Relaxed structures from a DFT study of interstitial H near the interface of amorphous HfO2 on amorphous In3GaZn2O8

They can include metastable forms and reference structures, such as a clean host or a free molecule. Learned potentials proposed many of the starting structures, and made any amorphous part.

A periodic cell (Ga20HHf80In60O320Zn40, charge +1), relaxed in HSE06:
521
Lattice="11 11 0 -11 11 0 0 0 26.6804" pbc="T T T"
O 4.344 5.786 0.328
In 1.714 9.247 0.268
O 4.338 16.779 0.327
In 1.717 20.238 0.266
O -5.954 11.025 0.528
O 5.042 11.035 0.535
O -7.523 8.285 0.718
O 3.474 8.292 0.719
Ga 0.831 4.076 0.75
Ga 0.829 15.076 0.759
O -0.492 5.396 0.919
In -1.356 12.821 0.949
O -0.495 16.394 0.92
In -1.361 1.825 0.953
O 0.403 7.79 1.122
Zn -5.944 12.884 1.092
Zn 5.054 12.893 1.112
O 0.409 18.78 1.121
O -3.974 5.309 1.426
Zn -4.102 7.391 1.417
Zn 6.9 7.405 1.425
O -3.973 16.316 1.429
O -3.577 9.669 1.468
O 7.424 9.671 1.47
O -2.148 7.355 1.566
O -2.145 18.359 1.577
In -1.397 9.398 1.786
In -1.395 20.402 1.789
O 0.599 2.59 1.912
O 0.689 10.22 1.9
In -9.103 11.942 1.918
In 1.896 11.949 1.932
O 0.592 13.59 1.915
O 0.69 21.214 1.893
O 1.938 5.07 1.961
In -6.15 9.518 1.957
In 4.842 9.526 1.96
O 1.937 16.067 1.972
In 3.652 6.534 2.102
In 3.653 17.529 2.104
In -2.108 5.272 2.348
Zn -3.795 11.416 2.281
Zn 7.203 11.419 2.288
In -2.108 16.277 2.347
Ga 0.725 6.459 2.401
O -7.447 13.157 2.423
O 3.551 13.159 2.441
Zn -5.085 15.137 2.416
Zn 5.928 15.138 2.442
Ga 0.727 17.457 2.409
O -1.774 11.416 2.473
O 9.225 11.414 2.48
O -4.567 13.289 2.496
O 6.438 13.291 2.51
O -1.833 3.211 2.768
O -5.626 7.627 2.759
O 5.37 7.634 2.759
O -1.827 14.221 2.782
O -7.896 10.41 2.912
O 3.1 10.413 2.924
Zn 3.013 3.824 3.26
O 2.109 7.359 3.268
Zn 3.009 14.823 3.278
O 2.11 18.364 3.271
O 4.597 5.042 3.439
O 4.594 16.041 3.444
O 5.752 10.714 3.548
O -5.24 10.709 3.551
O -0.517 5.979 3.655
In 1.515 9.252 3.686
O -0.508 16.958 3.666
In 1.517 20.258 3.686
Zn -6.798 11.851 3.825
O -0.765 9.103 3.879
Zn 4.191 11.849 3.852
Zn -3.248 13.452 3.938
O -0.759 20.098 3.882
In -0.009 3.345 3.998
Zn 7.757 13.441 3.966
In -0.021 14.37 4.022
O -3.119 5.633 4.236
O -3.101 16.637 4.246
O 0.632 1.275 4.308
O 0.637 12.3 4.314
In -1.068 11.123 4.502
In 9.91 11.116 4.517
O 1.836 3.99 4.747
In -5.258 6.582 4.66
In 5.742 6.587 4.657
In -1.788 7.392 4.659
In -1.789 18.395 4.66
O 1.829 14.991 4.766
O -3.745 8.097 4.89
O 7.251 8.102 4.876
O -3.009 11.676 4.915
O 7.981 11.68 4.942
In -4.387 9.937 5.325
In 6.596 9.941 5.32
O -7.57 12.304 5.483
O 3.431 12.318 5.508
O -1.217 3.673 5.631
O -3.96 14.113 5.646
O 3.803 6.906 5.678
O -9.179 9.316 5.741
O 1.807 9.301 5.738
O 7.043 14.098 5.676
O -1.233 14.619 5.687
O 3.798 17.9 5.676
Ga -2.927 4.653 5.842
Ga -2.923 15.662 5.85
In 2.574 5.257 6.207
In -9.507 12.082 6.241
In 2.571 16.258 6.227
O -4.704 5.514 6.346
O -6.282 9.692 6.319
O 4.699 9.712 6.323
In 1.488 12.127 6.255
O -4.699 16.52 6.347
O -1.126 7.912 6.544
Ga -7.683 8.463 6.507
Ga 3.312 8.47 6.506
O -0.397 11.032 6.527
O 10.611 11.003 6.525
O -1.119 18.896 6.547
Ga -6.772 11.392 6.867
Ga 4.215 11.406 6.915
In 7.587 12.427 6.944
In -3.368 12.451 6.865
Zn -5.507 14.62 6.857
Zn 5.483 14.598 6.866
Zn 0.278 9.17 6.967
Zn 0.283 20.151 6.966
O -3.605 10.398 7.224
O 7.402 10.362 7.202
O -5.441 12.566 7.339
O -2.207 5.289 7.448
O 5.53 12.573 7.394
O 3.807 4.247 7.48
O 0.996 5.49 7.476
O 3.811 15.257 7.495
O -2.208 16.296 7.456
O 0.988 16.486 7.492
In -0.449 3.949 7.652
In -0.471 14.959 7.702
O 0.816 2.218 7.895
Ga -1.853 7.014 7.928
O -8.264 11.274 7.915
O 2.69 11.289 7.916
O 0.787 13.233 7.934
Ga -1.869 18.029 7.94
O -1.951 2.299 8.059
Zn -4.648 6.04 8.165
O 2.776 8.112 8.238
O -2.061 13.237 8.197
Zn -4.651 17.053 8.168
O 2.787 19.101 8.24
In -0.718 11.573 8.572
In 10.256 11.56 8.557
O -3.464 7.532 8.733
O 7.522 7.544 8.738
O -4.695 15.085 8.802
O 6.316 15.082 8.81
O 0.423 9.751 8.866
O 0.442 20.752 8.857
Zn 1.454 6.712 8.959
Zn 1.451 17.702 8.973
In -3.976 9.597 9.082
In 6.999 9.648 9.079
O -0.601 7.007 9.281
Zn -5.63 12.307 9.268
Zn -8.889 12.913 9.307
O -0.61 18.009 9.292
Zn 5.397 12.313 9.407
Zn 2.109 12.917 9.362
In 4.279 4.465 9.524
In -8.445 9.762 9.523
In 2.589 9.774 9.528
In 4.287 15.459 9.537
O -5.938 10.392 9.592
O 4.989 10.382 9.572
In -2.999 3.345 9.741
O 9.005 10.027 9.728
O -2.025 10.106 9.75
O 7.265 12.251 9.716
O -0.99 4.222 9.78
O -5.75 6.42 9.822
O 5.25 6.419 9.825
In -3.041 14.387 9.846
O -0.998 15.225 9.805
O -7.043 13.443 9.863
O 3.967 13.452 9.886
O 2.642 5.66 10.232
O -3.965 12.45 10.21
O 2.639 16.642 10.242
Ga -0.516 8.791 10.264
Ga -0.533 19.786 10.252
O -0.616 1.189 10.508
O -0.538 12.209 10.521
O 1.302 8.041 10.713
O -8.725 11.441 10.726
O 2.316 11.435 10.742
O 1.314 19.036 10.705
Ga -1.216 5.893 10.765
Ga -1.216 16.893 10.786
In -4.021 7.016 10.991
In 6.981 7.047 10.985
O 1.615 2.983 11.141
In 3.764 7.174 11.134
In 3.747 18.166 11.125
O -3 5.254 11.17
O -4.346 9.034 11.173
O 6.623 9.065 11.152
In 8.481 11.569 11.242
O 1.658 13.961 11.192
O -3.018 16.256 11.18
O -1.85 7.663 11.305
In -2.384 11.599 11.305
O -1.864 18.645 11.326
O -7.44 9.142 11.501
O 3.553 9.137 11.542
Ga -5.834 10.065 11.526
Ga 5.143 10.122 11.54
H -4.912 12.334 11.469
In -0.417 3.018 11.573
In -0.362 14.036 11.61
O -2.509 2.691 11.766
Zn -10.299 11.362 11.814
Zn 0.78 11.373 11.866
In 3.566 12.92 11.925
In -7.559 12.958 11.874
O -2.407 13.727 11.866
O 4.016 4.065 12.09
In 2 4.8 12.085
O -0.235 9.694 12.074
O 4.043 15.073 12.112
In 2.032 15.781 12.116
O -0.229 20.667 12.07
O -0.148 5.224 12.156
O -5.553 11.947 12.155
O 5.42 11.876 12.219
O -0.124 16.247 12.17
O 5.392 6.736 12.543
O -5.617 6.76 12.543
In 1.309 8.325 12.783
In 1.296 19.314 12.782
Zn -2.965 4.192 12.91
Zn -2.948 15.232 12.946
O 8.049 10.689 13.023
O -0.157 1.512 13.146
In -1.898 8.785 13.075
O -2.956 10.711 13.051
In -1.905 19.788 13.081
O 2.585 6.59 13.154
O -0.162 12.478 13.174
O 2.587 17.598 13.16
Ga 4.953 5.082 13.266
Ga 4.965 16.106 13.281
O -5.797 9.929 13.592
O -8.338 12.039 13.557
O 2.623 12.009 13.563
O 5.202 9.853 13.671
O -0.316 7.485 13.844
O -4.627 15.076 13.786
O 6.382 15.106 13.806
O 1.23 3.931 13.93
O 1.219 14.929 13.95
O -0.317 18.498 13.868
Zn 5.859 8.04 13.981
Zn -5.146 8.089 13.952
O 7.718 7.727 14.099
O -3.291 7.767 14.11
Hf 6.361 11.414 14.213
Zn -7.63 10.384 14.334
Zn 3.374 10.368 14.336
Hf -4.581 11.407 14.313
O -1.81 4.593 14.412
Hf -0.036 5.576 14.365
O -1.804 15.626 14.443
Hf -0.023 16.591 14.383
O -8.76 8.782 14.626
O 2.234 8.767 14.639
Hf 1.202 2.038 14.682
Zn -1.187 11.719 14.737
Zn 9.8 11.744 14.699
Hf 1.198 13.028 14.695
O 4.32 5.299 15.006
O 4.317 16.322 15.015
O -5.759 12.916 15.098
O 5.217 12.929 15.101
Hf 3.127 6.999 15.34
Hf 3.136 18.019 15.343
O -10.489 10.969 15.38
O 0.516 10.955 15.417
O 8.084 11.47 15.38
O -2.887 11.397 15.455
Zn -2.719 6.729 15.574
O -6.105 8.02 15.646
Zn -2.699 17.724 15.579
O -0.542 2.457 15.653
O 4.888 7.976 15.677
O -0.556 13.443 15.664
O 1.48 5.909 15.806
Hf -5.163 14.905 15.773
Hf 5.823 14.904 15.781
O 1.491 16.93 15.815
O -0.995 5.957 16.242
O -5.148 10.743 16.171
O 5.879 10.768 16.186
O -8.523 13.39 16.226
O 2.47 13.376 16.237
O -7.878 10.732 16.284
O 3.138 10.712 16.294
O -0.978 16.965 16.27
Hf -1.742 3.872 16.436
O -4.045 5.457 16.391
O -3.496 13.797 16.375
O 7.486 13.818 16.39
Hf -1.731 14.876 16.448
O -4.032 16.446 16.389
Hf 1.391 9.737 16.7
Hf -9.629 9.752 16.682
Hf -6.657 12.223 16.852
Hf 4.352 12.214 16.852
O -3.348 7.939 17.079
O 7.647 7.941 17.067
O 2.474 7.825 17.244
Hf -5.178 8.923 17.211
Hf 5.816 8.936 17.202
O 2.491 18.851 17.248
Hf 7.791 11.925 17.313
O -6.314 14.389 17.336
O 4.662 14.4 17.347
O -0.2 8.296 17.392
Hf -3.184 11.939 17.37
O -0.193 19.307 17.383
O 0.142 4.126 17.593
Hf 0.649 6.42 17.635
O 0.155 15.118 17.599
Hf 0.658 17.431 17.648
O -1.51 10.699 17.705
O 9.478 10.698 17.665
Hf 2.017 3.326 17.91
Hf 2.037 14.325 17.918
O -1.746 2.094 18.237
O -2.354 4.67 18.215
O -2.354 15.662 18.224
O -5.049 12.272 18.32
O 5.954 12.277 18.325
O -1.736 13.097 18.261
Hf -1.952 19.821 18.344
Hf -3.905 6.025 18.358
O -5.694 7.387 18.423
O 5.323 7.397 18.438
Hf -1.946 8.818 18.36
Hf -3.907 17.03 18.356
O -6.492 9.898 18.524
O 4.508 9.899 18.533
O -3.772 10.035 18.52
O 7.23 10.031 18.521
O -9.706 10.692 18.47
O 1.31 10.678 18.492
O 2.19 5.19 18.705
O -7.631 12.899 18.676
O 3.377 12.891 18.684
O 2.194 16.199 18.709
O 0.903 2.15 19.125
O 0.916 13.147 19.133
Hf -0.511 0.582 19.229
Hf -0.489 11.578 19.252
O -5.01 15.813 19.328
O 5.988 15.815 19.332
Hf -0.939 3.694 19.435
Hf -7.371 8.159 19.402
Hf 3.652 8.158 19.427
Hf -0.925 14.696 19.445
O -0.298 5.898 19.504
O -2.645 7.2 19.509
Hf -5.749 14.002 19.452
Hf 5.253 14.001 19.454
O -0.3 16.891 19.506
O -2.639 18.199 19.5
O 1.52 18.738 19.747
O 1.54 7.74 19.767
O -0.964 9.493 20.014
Hf -5.103 10.7 20.036
Hf 5.908 10.704 20.033
O -0.973 20.506 19.995
Hf -8.498 11.693 20.093
Hf 2.517 11.688 20.102
O -4.161 13.444 20.507
O 6.838 13.451 20.517
Hf 1.546 5.795 20.635
Hf 1.544 16.798 20.638
O -1.161 1.96 20.701
O -2.276 4.516 20.729
O 3.649 6.553 20.66
O -8.278 9.731 20.743
O -6.479 12.042 20.724
O 4.531 12.043 20.733
O -1.148 12.958 20.714
O -2.27 15.51 20.737
O 3.637 17.572 20.661
O 2.736 9.731 20.764
O -5.929 9.031 20.905
O 5.08 9.032 20.914
O 0.494 4.009 21.032
O -10.357 11.204 21
O 0.656 11.199 21.016
O 0.506 15.01 21.037
Hf -1.683 6.354 21.144
Hf -1.687 17.354 21.144
Hf 0.726 9.086 21.204
O -6.684 14.692 21.158
O 4.31 14.696 21.155
Hf 0.715 20.091 21.192
O -3.673 10.635 21.382
O 7.33 10.642 21.386
O -8.692 12.939 21.718
O 2.317 12.938 21.725
O 0.124 6.993 21.884
O 0.119 17.996 21.878
Hf -3.5 3.5 22.002
Hf -3.505 14.495 21.997
Hf 0.324 2.163 22.079
O -2.94 7.614 22.107
Hf 0.338 13.162 22.087
O -2.947 18.616 22.102
Hf 4.403 5.496 22.243
Hf 4.402 16.499 22.234
O -4.581 5.218 22.393
O -4.578 16.215 22.393
O 2.268 5.644 22.536
O 2.267 16.648 22.537
Hf -7.092 9.145 22.603
Hf 3.913 9.155 22.614
Hf -2.777 9.529 22.667
Hf 8.222 9.529 22.667
Hf -6.839 13.154 22.659
Hf 4.168 13.16 22.663
O 1.977 8.571 22.835
O -0.762 9.408 22.804
O 1.97 19.572 22.822
O -0.764 20.411 22.797
O -2.134 5.363 23.076
O -6.786 11.041 23.12
O 4.216 11.051 23.13
O -2.131 16.372 23.08
O -2.094 2.622 23.28
O -6.196 7.379 23.274
O 4.804 7.382 23.277
O -4.799 13.364 23.256
O 6.206 13.369 23.263
O -2.102 13.628 23.281
O 4.042 4.05 23.643
O 4.045 15.058 23.64
O 0.603 0.688 23.718
O 0.607 11.689 23.726
O 0.433 3.26 23.817
Hf -3.724 6.59 23.803
Hf 1.358 6.872 23.824
O 0.432 14.261 23.822
Hf -3.724 17.591 23.803
Hf 1.357 17.875 23.824
O -2.374 10.919 24.248
O 7.295 8.65 24.267
O -3.708 8.652 24.266
O 8.627 10.916 24.25
Hf -1.277 4.222 24.554
O -7.785 12.827 24.563
O 3.218 12.841 24.571
Hf -1.279 15.222 24.554
Hf -0.478 10.257 24.691
Hf -3.457 12.707 24.673
Hf 7.547 12.706 24.674
Hf -0.476 21.258 24.689
O -7.245 9.207 24.846
O -0.055 5.918 24.911
O 3.761 9.217 24.852
O -4.857 11.201 24.942
O 6.146 11.201 24.947
O -0.058 16.921 24.91
O -5.233 5.813 25.005
O 5.764 5.813 25.001
O 2.82 6.314 25.045
O 2.816 17.314 25.045
O 0.596 8.514 25.245
O 0.597 19.515 25.242
Hf 1.175 1.911 25.256
Hf -6.867 11.121 25.264
Hf 4.137 11.132 25.274
Hf 1.176 12.912 25.264
O -2.958 3.511 25.484
O -2.571 6.249 25.48
O -2.959 14.512 25.486
O -2.575 17.248 25.487
Hf 3.851 4.35 25.608
Hf -6.502 7.397 25.59
Hf 4.5 7.403 25.59
Hf 3.849 15.343 25.607
Hf -3.697 9.898 26.073
Hf 7.307 9.899 26.074
O -0.144 0.582 26.191
O -0.402 3.129 26.208
O -1.694 9.158 26.217
O -0.145 11.58 26.195
O -0.404 14.129 26.208
O -1.691 20.156 26.22
O 2.167 3.517 26.281
Zn -4.24 4.685 26.305
O 2.163 14.521 26.286
Zn -4.231 15.699 26.303
Hf -0.966 7.117 26.363
O -5.73 14.206 26.411
O 5.266 14.197 26.409
Hf -0.965 18.115 26.364
O -8.618 11.293 26.504
O 2.381 11.301 26.509
O -4.952 8.311 26.554
O 6.051 8.312 26.554
O -3.043 11.967 26.628
O 7.961 11.967 26.629
